Relaxed structures from a DFT study of gaseous InMe3(OMe2); name: (dimethyl ether)trimethylindium

They can include metastable forms and fragments. An ion may have rearranged or come apart. Learned potentials proposed many of the starting structures.

The neutral form of InMe3(OMe2) (5 C, 15 H, 1 In and 1 O atoms, singlet), relaxed in ωB97X-D3(BJ):
22
pbc="F F F"
In -0.448 -1.047 -0.05
C -0.571 -1.541 2.05
H -1.116 -2.489 2.194
H 0.422 -1.658 2.512
H -1.123 -0.763 2.603
C 1.393 -1.445 -1.119
H 2.279 -1.194 -0.513
H 1.45 -0.882 -2.065
H 1.468 -2.516 -1.372
C -2.259 -0.676 -1.17
H -2.837 0.143 -0.712
H -2.055 -0.412 -2.221
H -2.905 -1.569 -1.173
C 1.178 1.496 1.163
O 0.072 1.278 0.295
C 0.161 2.019 -0.915
H 1.015 0.882 2.058
H 1.234 2.561 1.449
H 2.123 1.196 0.677
H 1.066 1.737 -1.481
H -0.731 1.779 -1.509
H 0.183 3.101 -0.7

The cation of InMe3(OMe2) (5 C, 15 H, 1 In and 1 O atoms, charge +1, doublet), relaxed in ωB97X-D3(BJ):
22
pbc="F F F"
In 1.038 0.464 -0.287
C 0.591 1.384 -2.126
H -0.384 1.889 -2.085
H 1.363 2.132 -2.36
H 0.577 0.633 -2.93
C 2.297 -0.273 1.228
H 3.179 0.376 1.321
H 2.636 -1.289 0.973
H 1.776 -0.299 2.195
C -0.269 2.184 1.185
H -0.12 1.715 2.162
H 0.34 3.056 0.926
H -1.236 2.063 0.686
C -0.768 -2.04 0.857
O -0.686 -1.004 -0.138
C -1.792 -1.026 -1.057
H -1.684 -1.91 1.454
H -0.776 -3.026 0.367
H 0.114 -1.954 1.502
H -2.735 -0.876 -0.508
H -1.645 -0.211 -1.776
H -1.817 -1.99 -1.588

The anion of InMe3(OMe2) (5 C, 15 H, 1 In and 1 O atoms, charge -1, doublet), relaxed in ωB97X-D3(BJ):
22
pbc="F F F"
In -0.254 -2.048 -0.451
C 0.01 -2.099 1.766
H 0.12 -3.128 2.148
H 0.915 -1.533 2.058
H -0.861 -1.644 2.274
C 1.546 -1.09 -1.357
H 1.993 -0.359 -0.658
H 1.292 -0.56 -2.293
H 2.319 -1.841 -1.594
C -2.083 -0.864 -0.939
H -2.224 -0.017 -0.242
H -2.031 -0.458 -1.966
H -2.984 -1.498 -0.876
C 0.273 1.555 1.353
O -0.026 2.654 0.512
C 0.19 2.338 -0.849
H 0.052 1.86 2.387
H 1.341 1.272 1.281
H -0.331 0.668 1.098
H -0.399 1.458 -1.161
H -0.117 3.213 -1.442
H 1.257 2.121 -1.048

The neutral form of InMe2(OMe2) (4 C, 12 H, 1 In and 1 O atoms, doublet), relaxed in ωB97X-D3(BJ):
18
pbc="F F F"
In -1.033 -1.06 -0.499
C -0.847 -1.942 1.492
H -1.026 -3.028 1.43
H 0.176 -1.787 1.875
H -1.567 -1.522 2.211
C 0.465 -1.571 -2.006
H 0.361 -0.975 -2.926
H 0.362 -2.634 -2.28
H 1.477 -1.422 -1.593
C 0.599 1.845 -0.853
O 0.222 0.951 0.185
C -0.234 1.615 1.355
H -0.258 2.467 -1.168
H 0.939 1.235 -1.7
H 1.422 2.499 -0.515
H -0.491 0.84 2.089
H -1.128 2.227 1.138
H 0.562 2.261 1.764

The cation of InMe2(OMe2) (4 C, 12 H, 1 In and 1 O atoms, charge +1, singlet), relaxed in ωB97X-D3(BJ):
18
pbc="F F F"
In -0.125 -1.34 -0.187
C -0.87 -1.913 1.682
H -1.026 -3 1.702
H -0.155 -1.642 2.473
H -1.83 -1.413 1.876
C 0.554 -1.507 -2.16
H -0.078 -0.905 -2.829
H 0.511 -2.557 -2.48
H 1.594 -1.156 -2.232
C 0.577 1.793 -0.882
O 0.083 0.885 0.124
C -0.267 1.558 1.35
H -0.201 2.533 -1.124
H 0.822 1.204 -1.773
H 1.479 2.301 -0.509
H -0.63 0.803 2.056
H -1.06 2.296 1.152
H 0.621 2.06 1.763

The anion of InMe2(OMe2) (4 C, 12 H, 1 In and 1 O atoms, charge -1, singlet), relaxed in ωB97X-D3(BJ):
18
pbc="F F F"
In -1.879 -0.969 -0.048
C -2.25 0.963 1.12
H -1.312 1.433 1.473
H -2.837 1.72 0.568
H -2.832 0.688 2.023
C -0.206 -1.639 1.365
H 0.415 -2.469 0.977
H 0.461 -0.807 1.664
H -0.701 -2.002 2.289
C 0.744 1.363 -0.988
O 1.809 0.782 -1.718
C 1.801 -0.628 -1.602
H 0.789 1.098 0.083
H -0.239 1.036 -1.377
H 0.823 2.456 -1.097
H 2.622 -1.015 -2.226
H 1.95 -0.95 -0.555
H 0.842 -1.058 -1.95
